Relaxed structures from a DFT study of an adlayer of NH2 on Si/Ti-terminated C54-TiSi2(131) (axes a < b < c)

They can include metastable forms and reference structures, such as a clean host or a free molecule. Learned potentials proposed many of the starting structures, and made any amorphous part.

A slab (H2NSi48Ti24), relaxed in rev-vdW-DF2 with the first 36 atoms held:
75
Lattice="11.2998 0 0 -0.3276 9.7828 0 0 0 25" pbc="T T F"
Ti 2.534 0.134 6.02
Si -0.004 1.211 6
Si 8.731 2.317 6.04
Ti 6.192 3.394 6.02
Si 3.653 4.472 6
Si 1.088 5.578 6.04
Ti 9.849 6.655 6.02
Si 7.311 7.733 6
Si 4.746 8.839 6.04
Si 6.667 0.95 6.575
Si 4.103 2.057 6.615
Ti 1.564 3.134 6.596
Si 10.325 4.211 6.575
Si 7.76 5.317 6.615
Ti 5.221 6.395 6.596
Si 2.682 7.472 6.575
Si 0.117 8.578 6.615
Ti 8.879 9.656 6.596
Si 4.083 0.167 8.302
Si 1.518 1.274 8.342
Ti 10.279 2.351 8.322
Si 7.74 3.428 8.302
Si 5.175 4.535 8.342
Ti 2.636 5.612 8.322
Si 0.098 6.689 8.302
Si 8.832 7.796 8.342
Ti 6.294 8.873 8.322
Si 8.189 1.013 8.918
Ti 5.651 2.09 8.898
Si 3.112 3.168 8.878
Si 0.547 4.274 8.918
Ti 9.308 5.351 8.898
Si 6.769 6.428 8.878
Si 4.204 7.535 8.918
Ti 1.666 8.612 8.898
Si 10.427 9.69 8.878
Si 0.519 2.391 10.626
Si 4.176 5.657 10.621
Si 7.828 8.906 10.622
Si 5.597 0.263 10.681
Ti 3.044 1.33 10.681
Si 9.266 3.517 10.672
Ti 6.708 4.585 10.665
Si 1.613 6.781 10.685
Ti 10.367 7.848 10.665
Ti 9.729 1.045 11.201
Si 7.23 2.14 11.171
Ti 2.092 4.306 11.203
Si 10.888 5.407 11.185
Ti 5.739 7.564 11.244
Si 3.236 8.669 11.18
Si 4.614 3.26 11.26
Si 8.262 6.528 11.333
Si 0.623 9.779 11.272
Ti 7.134 0.296 12.89
Si 4.674 1.295 12.928
Ti 10.798 3.55 12.892
Si 8.339 4.518 12.864
Ti 3.167 6.802 12.896
Si 0.698 7.796 12.918
Si 9.3 9.003 12.932
Si 1.986 2.483 12.966
Si 5.716 5.708 12.994
Ti 2.537 0.009 13.443
Ti 6.22 3.258 13.431
Si 3.639 4.314 13.45
Si -0.033 1.055 13.474
Si 8.766 2.097 13.543
Si 1.104 5.384 13.53
Ti 9.855 6.535 13.499
Si 4.714 8.684 13.517
Si 7.266 7.671 13.588
N 8.278 6.94 14.984
H 7.833 6.137 15.44
H 8.498 7.651 15.693

A slab (H2NSi48Ti24), relaxed in rev-vdW-DF2 with the first 36 atoms held:
75
Lattice="11.2998 0 0 -0.3276 9.7828 0 0 0 25" pbc="T T F"
Ti 2.534 0.134 6.02
Si -0.004 1.211 6
Si 8.731 2.317 6.04
Ti 6.192 3.394 6.02
Si 3.653 4.472 6
Si 1.088 5.578 6.04
Ti 9.849 6.655 6.02
Si 7.311 7.733 6
Si 4.746 8.839 6.04
Si 6.667 0.95 6.575
Si 4.103 2.057 6.615
Ti 1.564 3.134 6.596
Si 10.325 4.211 6.575
Si 7.76 5.317 6.615
Ti 5.221 6.395 6.596
Si 2.682 7.472 6.575
Si 0.117 8.578 6.615
Ti 8.879 9.656 6.596
Si 4.083 0.167 8.302
Si 1.518 1.274 8.342
Ti 10.279 2.351 8.322
Si 7.74 3.428 8.302
Si 5.175 4.535 8.342
Ti 2.636 5.612 8.322
Si 0.098 6.689 8.302
Si 8.832 7.796 8.342
Ti 6.294 8.873 8.322
Si 8.189 1.013 8.918
Ti 5.651 2.09 8.898
Si 3.112 3.168 8.878
Si 0.547 4.274 8.918
Ti 9.308 5.351 8.898
Si 6.769 6.428 8.878
Si 4.204 7.535 8.918
Ti 1.666 8.612 8.898
Si 10.427 9.69 8.878
Ti 3.042 1.327 10.644
Si 0.533 2.4 10.618
Si 4.167 5.654 10.622
Si 5.629 0.243 10.672
Si 9.263 3.516 10.686
Ti 6.707 4.582 10.687
Si 1.606 6.787 10.683
Ti 10.343 7.864 10.693
Si 7.818 8.918 10.659
Ti 9.765 1.037 11.137
Si 7.24 2.124 11.215
Ti 2.086 4.314 11.21
Si 10.878 5.426 11.18
Ti 5.731 7.549 11.239
Si 3.246 8.669 11.187
Si 0.96 0.002 11.26
Si 4.599 3.276 11.264
Si 8.246 6.52 11.308
Si 4.569 1.285 12.739
Ti 10.829 3.562 12.868
Si 8.333 4.519 12.923
Ti 3.143 6.793 12.882
Si 0.681 7.814 12.914
Si 2.012 2.477 12.979
Si 5.622 5.681 12.996
Si 9.256 9.051 12.986
Ti 7.077 0.404 13.12
Si 0.011 1.042 13.446
Ti 9.834 6.551 13.446
Ti 2.202 9.782 13.44
Si 8.961 2.033 13.46
Ti 6.225 3.131 13.523
Si 3.584 4.337 13.52
Si 1.085 5.406 13.525
Si 7.249 7.593 13.491
Si 4.707 8.635 13.541
N 6.409 1.61 14.919
H 5.571 1.252 15.391
H 7.154 1.682 15.621

A slab (H2NSi48Ti24), relaxed in rev-vdW-DF2 with the first 36 atoms held:
75
Lattice="11.2998 0 0 -0.3276 9.7828 0 0 0 25" pbc="T T F"
Ti 2.534 0.134 6.02
Si -0.004 1.211 6
Si 8.731 2.317 6.04
Ti 6.192 3.394 6.02
Si 3.653 4.472 6
Si 1.088 5.578 6.04
Ti 9.849 6.655 6.02
Si 7.311 7.733 6
Si 4.746 8.839 6.04
Si 6.667 0.95 6.575
Si 4.103 2.057 6.615
Ti 1.564 3.134 6.596
Si 10.325 4.211 6.575
Si 7.76 5.317 6.615
Ti 5.221 6.395 6.596
Si 2.682 7.472 6.575
Si 0.117 8.578 6.615
Ti 8.879 9.656 6.596
Si 4.083 0.167 8.302
Si 1.518 1.274 8.342
Ti 10.279 2.351 8.322
Si 7.74 3.428 8.302
Si 5.175 4.535 8.342
Ti 2.636 5.612 8.322
Si 0.098 6.689 8.302
Si 8.832 7.796 8.342
Ti 6.294 8.873 8.322
Si 8.189 1.013 8.918
Ti 5.651 2.09 8.898
Si 3.112 3.168 8.878
Si 0.547 4.274 8.918
Ti 9.308 5.351 8.898
Si 6.769 6.428 8.878
Si 4.204 7.535 8.918
Ti 1.666 8.612 8.898
Si 10.427 9.69 8.878
Si 0.512 2.389 10.636
Si 4.169 5.661 10.618
Si 7.841 8.934 10.623
Si 5.595 0.251 10.666
Ti 3.051 1.328 10.659
Si 9.249 3.526 10.692
Ti 6.699 4.6 10.69
Si 1.625 6.768 10.666
Ti 10.358 7.825 10.684
Si 7.186 2.148 11.159
Ti 2.097 4.304 11.207
Si 10.89 5.38 11.204
Ti 5.748 7.575 11.199
Si 3.244 8.664 11.172
Si 0.656 9.749 11.19
Si 4.59 3.276 11.276
Si 8.255 6.544 11.265
Ti 9.706 1.079 11.36
Ti 7.124 0.283 12.888
Si 4.673 1.286 12.886
Si 8.288 4.59 12.877
Ti 3.14 6.804 12.88
Si 0.698 7.779 12.909
Si 2.039 2.479 12.959
Ti 10.786 3.499 12.977
Si 5.613 5.759 12.965
Si 9.243 8.933 12.993
Si 0.158 0.856 13.29
Ti 6.158 3.287 13.415
Ti 9.863 6.521 13.446
Ti 2.247 9.755 13.424
Si 3.627 4.343 13.509
Si 1.095 5.361 13.518
Si 7.238 7.57 13.517
Si 4.765 8.621 13.516
Si 8.557 2.232 13.609
N 9.806 2.791 14.864
H 10.263 2.062 15.42
H 9.464 3.516 15.5

A slab (H2NSi48Ti24), relaxed in rev-vdW-DF2 with the first 36 atoms held:
75
Lattice="11.2998 0 0 -0.3276 9.7828 0 0 0 25" pbc="T T F"
Ti 2.534 0.134 6.02
Si -0.004 1.211 6
Si 8.731 2.317 6.04
Ti 6.192 3.394 6.02
Si 3.653 4.472 6
Si 1.088 5.578 6.04
Ti 9.849 6.655 6.02
Si 7.311 7.733 6
Si 4.746 8.839 6.04
Si 6.667 0.95 6.575
Si 4.103 2.057 6.615
Ti 1.564 3.134 6.596
Si 10.325 4.211 6.575
Si 7.76 5.317 6.615
Ti 5.221 6.395 6.596
Si 2.682 7.472 6.575
Si 0.117 8.578 6.615
Ti 8.879 9.656 6.596
Si 4.083 0.167 8.302
Si 1.518 1.274 8.342
Ti 10.279 2.351 8.322
Si 7.74 3.428 8.302
Si 5.175 4.535 8.342
Ti 2.636 5.612 8.322
Si 0.098 6.689 8.302
Si 8.832 7.796 8.342
Ti 6.294 8.873 8.322
Si 8.189 1.013 8.918
Ti 5.651 2.09 8.898
Si 3.112 3.168 8.878
Si 0.547 4.274 8.918
Ti 9.308 5.351 8.898
Si 6.769 6.428 8.878
Si 4.204 7.535 8.918
Ti 1.666 8.612 8.898
Si 10.427 9.69 8.878
Si 0.525 2.407 10.621
Si 4.169 5.648 10.64
Si 7.823 8.921 10.623
Si 5.597 0.252 10.676
Ti 3.044 1.324 10.692
Si 9.248 3.509 10.669
Ti 6.713 4.577 10.66
Si 1.611 6.786 10.692
Ti 10.354 7.866 10.688
Si 10.854 5.404 11.142
Ti 9.734 1.051 11.201
Si 7.233 2.128 11.166
Si 4.651 3.224 11.183
Ti 5.743 7.568 11.205
Si 3.239 8.65 11.205
Si 0.954 0.012 11.252
Ti 2.096 4.316 11.325
Si 8.253 6.532 11.265
Ti 7.115 0.281 12.892
Si 4.677 1.295 12.915
Ti 10.765 3.505 12.874
Si 8.338 4.553 12.87
Si 5.685 5.691 12.886
Si 1.992 2.439 13.008
Ti 3.117 6.746 12.989
Si 0.641 7.908 12.961
Si 9.267 9.031 12.971
Si 0.831 5.507 13.321
Ti 6.241 3.241 13.408
Ti 9.798 6.569 13.434
Ti 2.564 0.008 13.455
Si 11.26 1.049 13.501
Si 8.752 2.09 13.522
Si 3.78 4.174 13.535
Si 7.266 7.582 13.474
Si 4.734 8.624 13.503
N 3.288 5.418 14.821
H 2.46 5.193 15.383
H 4.05 5.683 15.454

A slab (H2NSi48Ti24), relaxed in rev-vdW-DF2 with the first 36 atoms held:
75
Lattice="11.2998 0 0 -0.3276 9.7828 0 0 0 25" pbc="T T F"
Ti 2.534 0.134 6.02
Si -0.004 1.211 6
Si 8.731 2.317 6.04
Ti 6.192 3.394 6.02
Si 3.653 4.472 6
Si 1.088 5.578 6.04
Ti 9.849 6.655 6.02
Si 7.311 7.733 6
Si 4.746 8.839 6.04
Si 6.667 0.95 6.575
Si 4.103 2.057 6.615
Ti 1.564 3.134 6.596
Si 10.325 4.211 6.575
Si 7.76 5.317 6.615
Ti 5.221 6.395 6.596
Si 2.682 7.472 6.575
Si 0.117 8.578 6.615
Ti 8.879 9.656 6.596
Si 4.083 0.167 8.302
Si 1.518 1.274 8.342
Ti 10.279 2.351 8.322
Si 7.74 3.428 8.302
Si 5.175 4.535 8.342
Ti 2.636 5.612 8.322
Si 0.098 6.689 8.302
Si 8.832 7.796 8.342
Ti 6.294 8.873 8.322
Si 8.189 1.013 8.918
Ti 5.651 2.09 8.898
Si 3.112 3.168 8.878
Si 0.547 4.274 8.918
Ti 9.308 5.351 8.898
Si 6.769 6.428 8.878
Si 4.204 7.535 8.918
Ti 1.666 8.612 8.898
Si 10.427 9.69 8.878
Si 0.516 2.389 10.627
Si 4.176 5.651 10.631
Si 7.829 8.909 10.626
Si 5.597 0.267 10.693
Ti 3.047 1.332 10.677
Si 9.255 3.521 10.686
Ti 6.711 4.592 10.671
Si 1.62 6.781 10.681
Ti 10.36 7.851 10.683
Ti 9.74 1.034 11.183
Si 7.234 2.145 11.202
Ti 2.086 4.301 11.186
Si 10.888 5.408 11.177
Ti 5.744 7.568 11.216
Si 3.246 8.672 11.183
Si 0.955 0 11.274
Si 4.615 3.262 11.298
Si 8.265 6.519 11.289
Ti 7.133 0.275 12.9
Si 4.67 1.292 12.917
Ti 10.789 3.544 12.887
Si 8.349 4.536 12.9
Ti 3.15 6.811 12.899
Si 0.7 7.802 12.901
Si 1.983 2.469 12.976
Si 5.644 5.724 12.955
Si 9.281 8.999 12.964
Ti 2.548 -0.001 13.447
Ti 9.869 6.523 13.441
Si 11.261 1.047 13.47
Si 8.794 2.058 13.502
Si 3.552 4.32 13.456
Si 1.107 5.366 13.515
Si 7.279 7.565 13.5
Si 4.748 8.652 13.526
Ti 6.205 3.269 13.628
N 6.224 3.32 15.543
H 6.826 2.739 16.13
H 5.665 3.932 16.141

A slab (H8N4Si48Ti24), relaxed in rev-vdW-DF2 with the first 36 atoms held:
84
Lattice="11.2998 0 0 -0.3276 9.7828 0 0 0 25" pbc="T T F"
Ti 2.534 0.134 6.02
Si -0.004 1.211 6
Si 8.731 2.317 6.04
Ti 6.192 3.394 6.02
Si 3.653 4.472 6
Si 1.088 5.578 6.04
Ti 9.849 6.655 6.02
Si 7.311 7.733 6
Si 4.746 8.839 6.04
Si 6.667 0.95 6.575
Si 4.103 2.057 6.615
Ti 1.564 3.134 6.596
Si 10.325 4.211 6.575
Si 7.76 5.317 6.615
Ti 5.221 6.395 6.596
Si 2.682 7.472 6.575
Si 0.117 8.578 6.615
Ti 8.879 9.656 6.596
Si 4.083 0.167 8.302
Si 1.518 1.274 8.342
Ti 10.279 2.351 8.322
Si 7.74 3.428 8.302
Si 5.175 4.535 8.342
Ti 2.636 5.612 8.322
Si 0.098 6.689 8.302
Si 8.832 7.796 8.342
Ti 6.294 8.873 8.322
Si 8.189 1.013 8.918
Ti 5.651 2.09 8.898
Si 3.112 3.168 8.878
Si 0.547 4.274 8.918
Ti 9.308 5.351 8.898
Si 6.769 6.428 8.878
Si 4.204 7.535 8.918
Ti 1.666 8.612 8.898
Si 10.427 9.69 8.878
Ti 3.061 1.312 10.649
Si 0.518 2.393 10.61
Si 4.166 5.655 10.622
Ti 10.373 7.831 10.606
Si 7.854 8.916 10.606
Si 5.603 0.257 10.673
Si 9.239 3.526 10.685
Ti 6.698 4.606 10.667
Si 1.635 6.759 10.659
Ti 5.772 7.563 11.139
Si 7.206 2.159 11.175
Si 10.883 5.401 11.18
Si 3.23 8.651 11.212
Ti 9.73 1.054 11.253
Si 4.598 3.249 11.338
Ti 2.086 4.288 11.274
Si 8.277 6.527 11.304
Si 0.623 9.78 11.272
Si 0.571 7.787 12.749
Ti 7.203 0.304 12.868
Si 4.656 1.244 12.912
Ti 10.804 3.56 12.876
Si 8.312 4.528 12.9
Si 9.368 8.945 12.904
Si 2.017 2.419 12.975
Si 5.709 5.806 13.002
Ti 3.125 6.929 13.082
Si 4.941 8.632 13.432
Si 11.224 1.159 13.489
Ti 6.163 3.289 13.49
Si 3.649 4.445 13.471
Ti 9.832 6.516 13.492
Si 8.704 2.196 13.601
Si 1.036 5.418 13.571
Si 7.309 7.648 13.561
Ti 2.221 9.646 13.595
N 0.77 0.398 14.92
N 4.511 3.695 14.94
N 2.508 8.012 14.921
N 8.289 6.973 15.008
H -0.028 9.368 15.333
H 4.036 2.887 15.355
H 1.697 7.64 15.428
H 7.836 6.183 15.477
H 3.282 8.085 15.588
H 0.99 1.083 15.653
H 4.689 4.401 15.666
H 8.495 7.706 15.698

A slab (H8N4Si48Ti24), relaxed in rev-vdW-DF2 with the first 36 atoms held:
84
Lattice="11.2998 0 0 -0.3276 9.7828 0 0 0 25" pbc="T T F"
Ti 2.534 0.134 6.02
Si -0.004 1.211 6
Si 8.731 2.317 6.04
Ti 6.192 3.394 6.02
Si 3.653 4.472 6
Si 1.088 5.578 6.04
Ti 9.849 6.655 6.02
Si 7.311 7.733 6
Si 4.746 8.839 6.04
Si 6.667 0.95 6.575
Si 4.103 2.057 6.615
Ti 1.564 3.134 6.596
Si 10.325 4.211 6.575
Si 7.76 5.317 6.615
Ti 5.221 6.395 6.596
Si 2.682 7.472 6.575
Si 0.117 8.578 6.615
Ti 8.879 9.656 6.596
Si 4.083 0.167 8.302
Si 1.518 1.274 8.342
Ti 10.279 2.351 8.322
Si 7.74 3.428 8.302
Si 5.175 4.535 8.342
Ti 2.636 5.612 8.322
Si 0.098 6.689 8.302
Si 8.832 7.796 8.342
Ti 6.294 8.873 8.322
Si 8.189 1.013 8.918
Ti 5.651 2.09 8.898
Si 3.112 3.168 8.878
Si 0.547 4.274 8.918
Ti 9.308 5.351 8.898
Si 6.769 6.428 8.878
Si 4.204 7.535 8.918
Ti 1.666 8.612 8.898
Si 10.427 9.69 8.878
Ti 3.061 1.291 10.624
Si 0.532 2.407 10.62
Ti 6.711 4.585 10.635
Si 4.164 5.645 10.617
Si 7.835 8.919 10.613
Si 5.598 0.247 10.661
Si 9.247 3.516 10.667
Si 1.599 6.779 10.676
Ti 10.366 7.855 10.652
Ti 9.725 1.06 11.223
Si 7.216 2.137 11.16
Si 10.839 5.4 11.163
Ti 5.751 7.57 11.223
Si 3.233 8.634 11.191
Si 0.945 0.022 11.288
Si 4.62 3.219 11.264
Si 8.257 6.528 11.305
Ti 2.062 4.344 11.389
Si 0.622 7.823 12.821
Ti 7.143 0.303 12.879
Si 4.65 1.246 12.895
Si 2.041 2.384 12.931
Ti 10.805 3.54 12.89
Si 8.318 4.52 12.881
Si 5.778 5.73 12.952
Ti 3.158 6.791 12.972
Si 9.371 9.02 12.971
Si 3.826 4.311 13.343
Si 8.717 2.155 13.544
Ti 6.199 3.245 13.457
Ti 9.8 6.553 13.479
Si 7.273 7.701 13.538
Si 4.735 8.682 13.535
Ti 2.193 9.775 13.492
Si 11.254 1.134 13.598
Si 0.899 5.519 13.639
N 4.536 3.69 14.937
N 2.129 6.165 14.883
N 0.956 0.373 15.005
N 8.215 6.944 14.963
H 4.078 2.886 15.377
H 7.752 6.14 15.398
H 0.142 9.365 15.439
H 2.548 5.471 15.508
H 1.762 6.931 15.455
H 4.754 4.413 15.632
H 1.157 1.08 15.723
H 8.418 7.655 15.676

A slab (H8N4Si48Ti24), relaxed in rev-vdW-DF2 with the first 36 atoms held:
84
Lattice="11.2998 0 0 -0.3276 9.7828 0 0 0 25" pbc="T T F"
Ti 2.534 0.134 6.02
Si -0.004 1.211 6
Si 8.731 2.317 6.04
Ti 6.192 3.394 6.02
Si 3.653 4.472 6
Si 1.088 5.578 6.04
Ti 9.849 6.655 6.02
Si 7.311 7.733 6
Si 4.746 8.839 6.04
Si 6.667 0.95 6.575
Si 4.103 2.057 6.615
Ti 1.564 3.134 6.596
Si 10.325 4.211 6.575
Si 7.76 5.317 6.615
Ti 5.221 6.395 6.596
Si 2.682 7.472 6.575
Si 0.117 8.578 6.615
Ti 8.879 9.656 6.596
Si 4.083 0.167 8.302
Si 1.518 1.274 8.342
Ti 10.279 2.351 8.322
Si 7.74 3.428 8.302
Si 5.175 4.535 8.342
Ti 2.636 5.612 8.322
Si 0.098 6.689 8.302
Si 8.832 7.796 8.342
Ti 6.294 8.873 8.322
Si 8.189 1.013 8.918
Ti 5.651 2.09 8.898
Si 3.112 3.168 8.878
Si 0.547 4.274 8.918
Ti 9.308 5.351 8.898
Si 6.769 6.428 8.878
Si 4.204 7.535 8.918
Ti 1.666 8.612 8.898
Si 10.427 9.69 8.878
Si 5.618 0.224 10.649
Ti 3.047 1.293 10.613
Si 0.542 2.406 10.609
Ti 6.715 4.574 10.641
Si 4.165 5.662 10.632
Si 7.816 8.922 10.626
Si 9.255 3.509 10.66
Si 1.59 6.79 10.691
Ti 10.352 7.877 10.673
Ti 9.75 1.05 11.14
Si 7.219 2.118 11.191
Si 4.613 3.243 11.162
Si 10.83 5.418 11.153
Si 3.237 8.636 11.222
Si 0.946 0.031 11.309
Ti 2.064 4.349 11.34
Si 8.242 6.523 11.342
Ti 5.747 7.551 11.299
Si 4.548 1.261 12.718
Si 0.622 7.832 12.842
Si 1.99 2.427 12.948
Ti 10.824 3.552 12.853
Si 8.317 4.5 12.879
Si 5.746 5.655 12.991
Ti 3.156 6.741 12.98
Si 9.36 9.086 13.015
Ti 7.069 0.419 13.079
Si 3.806 4.144 13.303
Ti 2.497 0.003 13.511
Si 8.937 2.059 13.471
Ti 6.228 3.112 13.507
Ti 9.784 6.566 13.48
Si 7.306 7.744 13.486
Si -0.017 1.116 13.611
Si 0.895 5.502 13.628
Si 4.65 8.688 13.568
N 6.386 1.615 14.928
N 2.143 6.098 14.871
N 8.152 6.943 14.938
N 0.99 0.434 15.054
H 7.662 6.138 15.34
H 5.553 1.244 15.395
H 2.594 5.385 15.45
H 1.8 6.849 15.478
H 0.186 9.442 15.526
H 7.147 1.648 15.613
H 1.208 1.167 15.741
H 8.342 7.636 15.673

A slab (H8N4Si48Ti24), relaxed in rev-vdW-DF2 with the first 36 atoms held:
84
Lattice="11.2998 0 0 -0.3276 9.7828 0 0 0 25" pbc="T T F"
Ti 2.534 0.134 6.02
Si -0.004 1.211 6
Si 8.731 2.317 6.04
Ti 6.192 3.394 6.02
Si 3.653 4.472 6
Si 1.088 5.578 6.04
Ti 9.849 6.655 6.02
Si 7.311 7.733 6
Si 4.746 8.839 6.04
Si 6.667 0.95 6.575
Si 4.103 2.057 6.615
Ti 1.564 3.134 6.596
Si 10.325 4.211 6.575
Si 7.76 5.317 6.615
Ti 5.221 6.395 6.596
Si 2.682 7.472 6.575
Si 0.117 8.578 6.615
Ti 8.879 9.656 6.596
Si 4.083 0.167 8.302
Si 1.518 1.274 8.342
Ti 10.279 2.351 8.322
Si 7.74 3.428 8.302
Si 5.175 4.535 8.342
Ti 2.636 5.612 8.322
Si 0.098 6.689 8.302
Si 8.832 7.796 8.342
Ti 6.294 8.873 8.322
Si 8.189 1.013 8.918
Ti 5.651 2.09 8.898
Si 3.112 3.168 8.878
Si 0.547 4.274 8.918
Ti 9.308 5.351 8.898
Si 6.769 6.428 8.878
Si 4.204 7.535 8.918
Ti 1.666 8.612 8.898
Si 10.427 9.69 8.878
Si 0.502 2.392 10.619
Si 4.167 5.655 10.64
Si 1.647 6.747 10.647
Ti 10.362 7.822 10.612
Si 7.858 8.938 10.614
Si 5.594 0.245 10.667
Ti 3.05 1.322 10.662
Si 9.227 3.529 10.703
Ti 6.697 4.606 10.665
Ti 5.774 7.569 11.139
Si 7.17 2.156 11.159
Ti 2.093 4.278 11.23
Si 10.882 5.38 11.229
Si 8.267 6.544 11.249
Si 3.24 8.642 11.199
Si 0.63 9.752 11.183
Ti 9.707 1.082 11.364
Si 4.586 3.271 11.351
Si 0.56 7.755 12.719
Si 8.248 4.598 12.843
Ti 7.178 0.298 12.865
Si 4.659 1.237 12.876
Si 2.091 2.444 13.041
Ti 10.802 3.476 12.965
Si 5.606 5.798 12.963
Si 9.316 8.922 12.991
Ti 3.077 6.92 13.069
Si 0.167 0.89 13.306
Si 7.262 7.561 13.438
Ti 6.127 3.305 13.495
Si 1.072 5.339 13.516
Si 4.953 8.568 13.483
Ti 2.242 9.621 13.514
Si 8.544 2.274 13.632
Si 3.585 4.449 13.578
Ti 9.825 6.486 13.65
N 9.787 2.889 14.859
N 2.37 8.115 14.919
N 4.578 3.698 14.985
H 4.119 2.904 15.444
H 9.489 3.71 15.401
H 1.516 7.764 15.367
H 10.223 2.201 15.477
N 9.84 6.345 15.589
H 3.117 8.129 15.619
H 4.809 4.413 15.686
H 10.58 5.936 16.163
H 9.161 6.802 16.202

A slab (H12N6Si48Ti24), relaxed in rev-vdW-DF2 with the first 36 atoms held:
90
Lattice="11.2998 0 0 -0.3276 9.7828 0 0 0 25" pbc="T T F"
Ti 2.534 0.134 6.02
Si -0.004 1.211 6
Si 8.731 2.317 6.04
Ti 6.192 3.394 6.02
Si 3.653 4.472 6
Si 1.088 5.578 6.04
Ti 9.849 6.655 6.02
Si 7.311 7.733 6
Si 4.746 8.839 6.04
Si 6.667 0.95 6.575
Si 4.103 2.057 6.615
Ti 1.564 3.134 6.596
Si 10.325 4.211 6.575
Si 7.76 5.317 6.615
Ti 5.221 6.395 6.596
Si 2.682 7.472 6.575
Si 0.117 8.578 6.615
Ti 8.879 9.656 6.596
Si 4.083 0.167 8.302
Si 1.518 1.274 8.342
Ti 10.279 2.351 8.322
Si 7.74 3.428 8.302
Si 5.175 4.535 8.342
Ti 2.636 5.612 8.322
Si 0.098 6.689 8.302
Si 8.832 7.796 8.342
Ti 6.294 8.873 8.322
Si 8.189 1.013 8.918
Ti 5.651 2.09 8.898
Si 3.112 3.168 8.878
Si 0.547 4.274 8.918
Ti 9.308 5.351 8.898
Si 6.769 6.428 8.878
Si 4.204 7.535 8.918
Ti 1.666 8.612 8.898
Si 10.427 9.69 8.878
Ti 3.054 1.317 10.622
Si 0.522 2.392 10.606
Si 4.172 5.662 10.64
Si 1.634 6.749 10.649
Ti 10.37 7.82 10.592
Si 7.846 8.957 10.641
Si 5.591 0.226 10.659
Si 9.226 3.53 10.707
Ti 6.705 4.607 10.674
Ti 5.774 7.557 11.136
Si 7.132 2.137 11.158
Ti 2.101 4.286 11.234
Si 10.869 5.396 11.222
Si 8.271 6.553 11.222
Si 3.214 8.642 11.198
Si 0.633 9.737 11.231
Si 4.593 3.272 11.31
Ti 9.742 1.077 11.365
Si 0.552 7.75 12.733
Si 4.522 1.263 12.776
Ti 10.87 3.545 12.929
Si 8.188 4.701 12.88
Si 9.323 8.89 12.904
Si 2.107 2.449 13.001
Si 5.629 5.797 12.997
Ti 3.092 6.907 13.035
Ti 7.137 0.419 13.059
Si 0.169 1.046 13.304
Si 8.696 2.428 13.362
Si 4.881 8.64 13.384
Si 3.614 4.442 13.508
Si 7.207 7.621 13.458
Ti 6.156 3.166 13.575
Si 1.103 5.378 13.555
Ti 2.206 9.599 13.591
Ti 9.818 6.538 13.674
N 9.732 2.873 14.811
N 0.726 0.387 14.903
N 6.592 1.517 14.898
N 2.486 7.993 14.919
N 4.47 3.705 14.963
H -0.092 9.361 15.302
H 5.808 1.112 15.424
H 10.122 2.159 15.429
H 3.987 2.917 15.409
H 9.437 3.695 15.351
H 1.671 7.622 15.421
H 0.98 1.069 15.627
H 7.355 1.651 15.571
N 9.839 6.426 15.623
H 3.274 8.002 15.572
H 4.718 4.406 15.673
H 10.571 5.995 16.192
H 9.138 6.842 16.239

A slab (H12N6Si48Ti24), relaxed in rev-vdW-DF2 with the first 36 atoms held:
90
Lattice="11.2998 0 0 -0.3276 9.7828 0 0 0 25" pbc="T T F"
Ti 2.534 0.134 6.02
Si -0.004 1.211 6
Si 8.731 2.317 6.04
Ti 6.192 3.394 6.02
Si 3.653 4.472 6
Si 1.088 5.578 6.04
Ti 9.849 6.655 6.02
Si 7.311 7.733 6
Si 4.746 8.839 6.04
Si 6.667 0.95 6.575
Si 4.103 2.057 6.615
Ti 1.564 3.134 6.596
Si 10.325 4.211 6.575
Si 7.76 5.317 6.615
Ti 5.221 6.395 6.596
Si 2.682 7.472 6.575
Si 0.117 8.578 6.615
Ti 8.879 9.656 6.596
Si 4.083 0.167 8.302
Si 1.518 1.274 8.342
Ti 10.279 2.351 8.322
Si 7.74 3.428 8.302
Si 5.175 4.535 8.342
Ti 2.636 5.612 8.322
Si 0.098 6.689 8.302
Si 8.832 7.796 8.342
Ti 6.294 8.873 8.322
Si 8.189 1.013 8.918
Ti 5.651 2.09 8.898
Si 3.112 3.168 8.878
Si 0.547 4.274 8.918
Ti 9.308 5.351 8.898
Si 6.769 6.428 8.878
Si 4.204 7.535 8.918
Ti 1.666 8.612 8.898
Si 10.427 9.69 8.878
Si 0.494 2.392 10.615
Si 4.166 5.675 10.648
Si 1.597 6.713 10.626
Ti 10.386 7.814 10.589
Si 7.877 8.949 10.628
Si 5.628 0.259 10.652
Ti 3.046 1.348 10.696
Si 9.22 3.527 10.698
Ti 6.699 4.617 10.678
Si 8.325 6.507 11.144
Si 3.093 8.608 11.074
Si 7.162 2.164 11.201
Ti 2.09 4.287 11.189
Si 10.873 5.367 11.203
Ti 5.801 7.564 11.211
Si 4.6 3.293 11.305
Si 0.602 9.761 11.266
Ti 9.698 1.107 11.442
Si 0.582 7.756 12.727
Si 8.246 4.634 12.849
Si 9.41 8.841 12.857
Si 4.616 8.967 12.897
Ti 7.191 0.302 12.957
Si 4.543 1.477 13.019
Ti 10.788 3.528 12.959
Si 5.65 5.768 12.962
Ti 3.097 6.899 13.007
Si 2.071 2.561 13.09
Si 0.172 1.066 13.359
Si 7.382 7.481 13.449
Ti 6.142 3.346 13.52
Si 1.129 5.32 13.498
Si 3.592 4.458 13.647
Ti 9.867 6.488 13.632
Ti 2.189 9.645 13.55
Si 8.542 2.333 13.683
N 6.928 8.71 14.77
N 0.76 0.366 14.94
N 9.78 2.988 14.896
N 2.679 8.031 14.87
N 4.651 3.809 15.072
H 6.062 8.558 15.295
H -0.059 9.334 15.323
H 9.501 3.842 15.395
H 7.688 8.89 15.433
H 10.209 2.329 15.548
H 1.927 7.649 15.455
H 3.498 8.133 15.478
H 4.222 3.035 15.588
N 9.818 6.368 15.595
H 1.01 1.032 15.68
H 4.888 4.567 15.723
H 10.601 6.004 16.143
H 9.097 6.7 16.238
